Relaxed structures: Pm-3m RuAl(100) on R-3m Ba2PCl(10-14)

10 cells of RuAl(100) on 2 of Ba2PCl(10-14), with [03-1] along [20-2-1]; the film is strained by −1.4% and −2.6% in the plane and +2.2% along its normal. The learned potential PET-MAD placed the film on the substrate, for up to three pairs of terminations. DFT then relaxed up to 6 Å on each side of the interface, with the rest of the substrate held and the rest of the film rigid, and the same atoms of each slab alone.

The interface (40 Al, 28 Ba, 14 Cl, 14 P and 40 Ru atoms), relaxed in r2SCAN+rVV10:
136
Lattice="0 9.1735 0 -9.2891 0 0 0 0 46.08" pbc="T T F"
Ba -6.969 2.247 6.728
Ba -2.325 2.247 6.728
P -4.649 4.255 6.847
P -0.005 4.255 6.847
Cl -9.285 8.939 6.83
Cl -4.64 8.939 6.83
Ba -6.97 6.428 6.905
Ba -2.326 6.428 6.905
Ba -4.648 4.469 9.944
Ba -0.003 4.469 9.944
Cl -6.965 2.025 9.992
Cl -2.321 2.025 9.992
P -6.969 6.609 10.03
P -2.325 6.609 10.03
Ba -4.644 8.75 10.143
Ba 0 8.75 10.143
Ba -6.967 6.79 13.207
Ba -2.322 6.79 13.207
Cl -4.645 4.354 13.31
Cl 0 4.354 13.31
P -4.645 8.941 13.31
P 0 8.941 13.31
Ba -6.967 1.918 13.413
Ba -2.322 1.918 13.413
Ba -4.645 9.142 16.471
Ba 0 9.142 16.471
P -6.967 2.119 16.573
P -2.322 2.119 16.573
Cl -6.967 6.706 16.573
Cl -2.322 6.706 16.573
Ba -4.645 4.269 16.676
Ba 0 4.269 16.676
Ba -6.967 2.32 19.734
Ba -2.322 2.32 19.734
P -4.645 4.47 19.837
P 0 4.47 19.837
Cl -4.645 9.057 19.837
Cl 0 9.057 19.837
Ba -6.967 6.621 19.939
Ba -2.322 6.621 19.939
Cl -6.712 1.954 22.785
Ba -0.022 4.62 22.909
Cl -2.423 2.095 22.966
Ba -4.665 4.604 23.004
Ba -4.626 8.825 23.113
P -7.014 6.824 23.239
P -2.261 6.836 23.21
Ba -9.244 9.011 23.32
Cl -8.853 2.663 25.231
Cl -5.061 3.594 25.87
Ba -7.623 5.503 26.469
Ba -2.474 6.925 26.514
Ba -6.507 0.96 26.6
Ba -2.305 2.333 26.579
P -5.384 7.272 27.937
P -9.253 8.98 27.873
Ru -8.37 1.729 28.934
Ru -7.325 8.077 28.904
Ru -4.337 9.062 28.942
Ru -1.843 0.665 28.97
Ru -5.407 2.883 28.983
Ru -0.198 4.462 29.021
Ru -6.195 5.328 29.038
Ru -0.746 7.108 29.001
Ru -2.576 3.839 29.07
Ru -3.577 6.202 29.065
Al -6.362 0.848 30.278
Al -7.387 3.558 30.445
Al -8.183 6.27 30.437
Al -3.606 1.829 30.474
Al -0.844 2.557 30.515
Al -5.425 7.268 30.549
Al -2.634 8.084 30.532
Al -9.179 9.06 30.517
Al -4.505 4.493 30.663
Al -1.727 5.446 30.724
Ru -1.761 0.805 32.009
Ru -8.209 1.705 31.977
Ru -5.491 2.628 31.98
Ru -9.147 4.463 32.023
Ru -6.412 5.402 32.009
Ru -0.759 7.251 32.036
Ru -7.291 8.18 31.969
Ru -4.535 9.112 31.969
Ru -2.65 3.544 32.057
Ru -3.603 6.347 32.072
Al -6.373 0.812 33.539
Al -3.61 1.73 33.544
Al -0.783 2.631 33.535
Al -7.305 3.557 33.542
Al -4.538 4.474 33.536
Al -8.228 6.328 33.541
Al -5.462 7.253 33.535
Al -2.665 8.169 33.541
Al -9.161 9.085 33.536
Al -1.723 5.404 33.554
Ru -1.733 0.817 35.042
Ru -8.235 1.734 35.042
Ru -5.448 2.651 35.042
Ru -2.662 3.568 35.042
Ru -9.164 4.486 35.042
Ru -6.377 5.403 35.042
Ru -3.591 6.321 35.042
Ru -0.804 7.238 35.042
Ru -7.306 8.155 35.042
Ru -4.519 9.073 35.042
Al -6.377 0.817 36.525
Al -3.591 1.734 36.525
Al -0.804 2.652 36.525
Al -7.306 3.569 36.525
Al -4.519 4.486 36.525
Al -1.733 5.404 36.525
Al -8.235 6.321 36.525
Al -5.448 7.239 36.525
Al -2.662 8.156 36.525
Al -9.164 9.073 36.525
Ru -1.733 0.817 38.078
Ru -8.235 1.734 38.078
Ru -5.448 2.651 38.078
Ru -2.662 3.569 38.078
Ru -9.164 4.486 38.078
Ru -6.377 5.404 38.078
Ru -3.591 6.321 38.078
Ru -0.804 7.238 38.078
Ru -7.306 8.156 38.078
Ru -4.519 9.073 38.078
Al -6.378 0.82 39.399
Al -3.591 1.737 39.399
Al -0.804 2.655 39.399
Al -7.306 3.572 39.399
Al -4.52 4.489 39.399
Al -1.733 5.407 39.399
Al -8.235 6.324 39.399
Al -5.449 7.241 39.399
Al -2.662 8.159 39.399
Al -9.164 9.076 39.399

The strained slab of Pm-3m RuAl(100) alone (40 Al and 40 Ru atoms), relaxed in r2SCAN+rVV10:
80
Lattice="0 9.1735 0 -9.2891 0 0 0 0 24" pbc="T T F"
Ru -6.23 5.215 6.846
Ru -3.795 6.22 6.849
Ru -0.595 7.341 6.85
Ru -7.441 8.343 6.845
Ru -1.601 0.663 6.854
Ru -8.467 1.671 6.856
Ru -5.216 2.732 6.855
Ru -2.792 3.727 6.854
Ru -9.145 4.449 6.896
Ru -4.522 9.118 6.894
Al -6.388 0.883 8.286
Al -3.501 1.722 8.322
Al -0.891 2.672 8.323
Al -7.289 3.511 8.295
Al -1.723 5.465 8.269
Al -8.15 6.304 8.281
Al -5.524 7.266 8.281
Al -2.664 8.098 8.272
Al -4.513 4.489 8.472
Al -9.16 9.076 8.463
Ru -1.744 0.797 9.824
Ru -8.249 1.766 9.815
Ru -5.43 2.624 9.816
Ru -2.643 3.595 9.827
Ru -9.156 4.492 9.773
Ru -6.389 5.396 9.814
Ru -3.599 6.355 9.806
Ru -0.787 7.211 9.805
Ru -7.285 8.174 9.815
Ru -4.519 9.076 9.774
Al -6.376 0.82 11.345
Al -3.584 1.735 11.343
Al -0.802 2.658 11.344
Al -7.301 3.574 11.344
Al -4.518 4.492 11.342
Al -1.728 5.411 11.345
Al -8.23 6.324 11.342
Al -5.446 7.243 11.342
Al -2.659 8.156 11.345
Al -9.159 9.073 11.342
Ru -1.729 0.821 12.833
Ru -8.232 1.738 12.833
Ru -5.445 2.655 12.833
Ru -2.658 3.572 12.833
Ru -9.16 4.49 12.833
Ru -6.374 5.407 12.833
Ru -3.587 6.325 12.833
Ru -0.8 7.242 12.833
Ru -7.303 8.159 12.833
Ru -4.516 9.077 12.833
Al -6.374 0.821 14.315
Al -3.587 1.738 14.315
Al -0.8 2.656 14.315
Al -7.303 3.573 14.315
Al -4.516 4.49 14.315
Al -1.729 5.408 14.315
Al -8.232 6.325 14.315
Al -5.445 7.242 14.315
Al -2.658 8.16 14.315
Al -9.161 9.077 14.315
Ru -1.729 0.821 15.869
Ru -8.232 1.738 15.869
Ru -5.445 2.655 15.869
Ru -2.658 3.573 15.869
Ru -9.161 4.49 15.869
Ru -6.374 5.408 15.869
Ru -3.587 6.325 15.869
Ru -0.8 7.242 15.869
Ru -7.303 8.16 15.869
Ru -4.516 9.077 15.869
Al -6.374 0.824 17.19
Al -3.587 1.741 17.19
Al -0.8 2.659 17.19
Al -7.303 3.576 17.19
Al -4.516 4.493 17.19
Al -1.729 5.411 17.19
Al -8.232 6.328 17.19
Al -5.445 7.245 17.19
Al -2.658 8.163 17.19
Al -9.161 9.08 17.19
